Relaxed surfaces of CaRhIr (Cmcm)

Miller indices refer to the conventional cell with roughly a = 5.2 Å, b = 9.3 Å, c = 8.7 Å. A slab's termination, or an adsorbate's site, needn't be the most stable one. Unless it was free, the lattice is the bulk crystal's, which may come from another functional.

A (010) slab (12 Ca, 12 Ir and 12 Rh atoms), relaxed in r2SCAN:
36
Lattice="5.2278 0 0 0 8.7576 0 0 0 27.4044" pbc="T T F"
Ca 2.614 4.78 7.447
Ca 2.614 8.357 7.447
Rh 0 6.568 7.552
Ir 1.377 2.189 8.447
Ir 3.851 2.189 8.447
Rh 0 4.384 9.092
Rh 0 8.752 9.092
Ir 1.356 6.568 9.761
Ir 3.871 6.568 9.761
Ca 2.614 0.587 10.663
Rh 0 2.189 10.699
Ca 2.614 3.792 10.663
Ca 0 4.995 12.148
Rh 2.614 6.568 12.079
Ca 0 8.141 12.148
Ir 1.29 2.189 12.955
Ir 3.937 2.189 12.955
Rh 2.614 0 13.702
Rh 2.614 4.379 13.702
Ir 1.29 6.568 14.449
Ir 3.937 6.568 14.449
Ca 0 0.616 15.256
Rh 2.614 2.189 15.325
Ca 0 3.763 15.256
Ca 2.614 4.965 16.741
Rh 0 6.568 16.706
Ca 2.614 8.171 16.741
Ir 1.356 2.189 17.643
Ir 3.871 2.189 17.643
Rh 0 0.006 18.313
Rh 0 4.373 18.313
Ir 1.377 6.568 18.958
Ir 3.851 6.568 18.958
Rh 0 2.189 19.852
Ca 2.614 0.401 19.957
Ca 2.614 3.978 19.957

A (001) slab (16 Ca, 16 Ir and 16 Rh atoms), relaxed in r2SCAN:
48
Lattice="5.3118 0 0 0.1666 9.102 0 0 0 32.5351" pbc="T T F"
Rh 5.4 9.076 7.67
Ca 2.804 7.513 8.019
Ca 0.071 3.115 8.17
Rh 1.396 0.766 9.634
Ir 3.944 0.79 9.642
Ir 0.162 7.51 9.627
Ir 2.709 3.01 9.815
Ir 1.438 5.336 9.757
Rh 4.08 5.332 9.785
Ca 5.366 3.018 11.319
Ca 2.797 7.602 11.272
Rh 2.758 4.563 11.924
Rh 5.47 9.09 11.867
Ca 2.671 1.524 12.481
Ca 0.114 6.052 12.464
Ir 5.316 1.546 14.046
Ir 1.488 8.309 14.045
Rh 4.111 8.327 14.039
Rh 1.371 3.781 14.119
Ir 4.068 3.766 14.108
Ir 2.751 6.101 14.108
Ca 2.677 1.505 15.652
Ca 5.417 6.073 15.662
Rh 0.17 9.096 16.244
Rh 2.735 4.557 16.291
Ca 0.062 3.046 16.883
Ca 2.801 7.58 16.873
Rh 1.368 0.77 18.416
Ir 3.983 0.785 18.428
Ir 0.155 7.552 18.427
Ir 2.735 3.005 18.489
Ir 1.418 5.344 18.491
Rh 4.106 5.326 18.496
Ca 0.068 3.027 20.054
Ca 2.792 7.601 20.071
Rh 5.459 9.09 20.611
Rh 2.747 4.563 20.668
Ca 2.685 1.533 21.217
Ca 5.42 6.051 21.263
Ir 0.03 1.541 22.72
Rh 4.138 8.321 22.75
Ir 1.468 8.317 22.778
Rh 1.343 3.785 22.901
Ir 4.107 3.761 22.893
Ir 2.744 6.143 22.909
Ca 2.668 1.436 24.365
Ca 5.414 6.14 24.516
Rh 2.817 4.577 24.865

A (011) slab (16 Ca, 16 Ir and 16 Rh atoms), relaxed in r2SCAN:
48
Lattice="5.2278 0 0 0 12.7367 0 0 0 27.5578" pbc="T T F"
Ca 0 12.357 7.567
Ir 1.306 2.299 8.125
Ir 3.921 2.299 8.125
Ca 2.614 5.055 8.163
Rh 0 9.284 8.736
Rh 0 6.767 9.106
Rh 2.614 0.344 9.154
Rh 0 4.074 9.504
Ca 2.614 8.381 9.455
Ir 1.291 11.021 10.082
Ir 3.937 11.021 10.082
Ca 0 1.076 10.548
Ca 2.614 3.025 10.727
Ir 1.362 5.78 11.053
Ir 3.866 5.78 11.053
Ca 0 8.534 11.553
Rh 2.614 12.717 11.724
Rh 0 3.712 12.195
Rh 2.614 10.042 12.203
Rh 2.614 7.415 12.677
Ca 0 11.616 12.805
Ir 1.345 1.67 13.266
Ir 3.883 1.67 13.266
Ca 2.614 4.436 13.71
Ca 0 6.33 13.847
Ir 1.269 9.097 14.292
Ir 3.959 9.097 14.292
Ca 2.614 11.887 14.753
Rh 0 3.351 14.88
Rh 0 0.725 15.355
Rh 2.614 7.055 15.363
Rh 0 10.786 15.834
Ca 2.614 2.232 16.005
Ir 1.252 4.987 16.505
Ir 3.976 4.987 16.505
Ca 0 7.741 16.831
Ca 2.614 9.69 17.01
Ir 1.323 12.483 17.475
Ir 3.905 12.483 17.475
Ca 0 2.386 18.103
Rh 2.614 6.693 18.054
Rh 0 10.423 18.403
Rh 2.614 3.999 18.452
Rh 2.614 1.482 18.822
Ca 0 5.711 19.395
Ir 1.308 8.467 19.433
Ir 3.92 8.467 19.433
Ca 2.614 11.147 19.99

A (112) slab (16 Ca, 16 Ir and 16 Rh atoms), relaxed in r2SCAN:
48
Lattice="5.3118 0 0 -0.1666 12.631 0 0 0 27.4549" pbc="T T F"
Ca 0.103 3.551 7.564
Ir 1.443 0.838 8.148
Rh 4.097 0.838 8.087
Ca 2.655 10.757 8.146
Ir 0.015 6.594 8.755
Rh 2.753 2.774 9.145
Rh -0.013 9.073 9.079
Ca 2.687 7.493 9.417
Ir -0.02 11.755 9.482
Ir 4.048 4.881 10.031
Rh 1.408 4.867 10.05
Ca 0.099 2.099 10.505
Ca 2.801 0.156 10.7
Rh 1.39 10.081 11.045
Ir 3.961 10.045 11.051
Ca 0.075 7.342 11.53
Ir 2.739 3.194 11.682
Rh 2.748 5.859 12.159
Rh 0 12.146 12.151
Ir 2.738 8.469 12.628
Ca 0.104 4.312 12.752
Ir 1.494 1.573 13.19
Rh 4.102 1.566 13.21
Ca 2.679 11.449 13.656
Ca 0.06 9.559 13.799
Rh 4.116 6.812 14.245
Ir 1.412 6.805 14.265
Ca 2.802 4.065 14.703
Ir 0.001 12.54 14.827
Rh 0.158 2.518 15.296
Rh 2.739 8.863 15.304
Ir 0.167 5.184 15.773
Ca 2.831 1.035 15.925
Rh 1.349 10.927 16.41
Ir 4.09 10.963 16.404
Ca 0.105 8.221 16.755
Ca 2.806 6.278 16.95
Rh 1.497 3.51 17.405
Ir 4.17 3.497 17.423
Ca 0.219 0.884 18.037
Ir 2.759 9.254 17.973
Rh 0.153 5.604 18.31
Rh 2.752 11.935 18.376
Ir 2.89 1.784 18.7
Ir 1.463 7.539 19.307
Ca 0.084 10.252 19.309
Rh 4.121 7.54 19.368
Ca 2.803 4.826 19.891
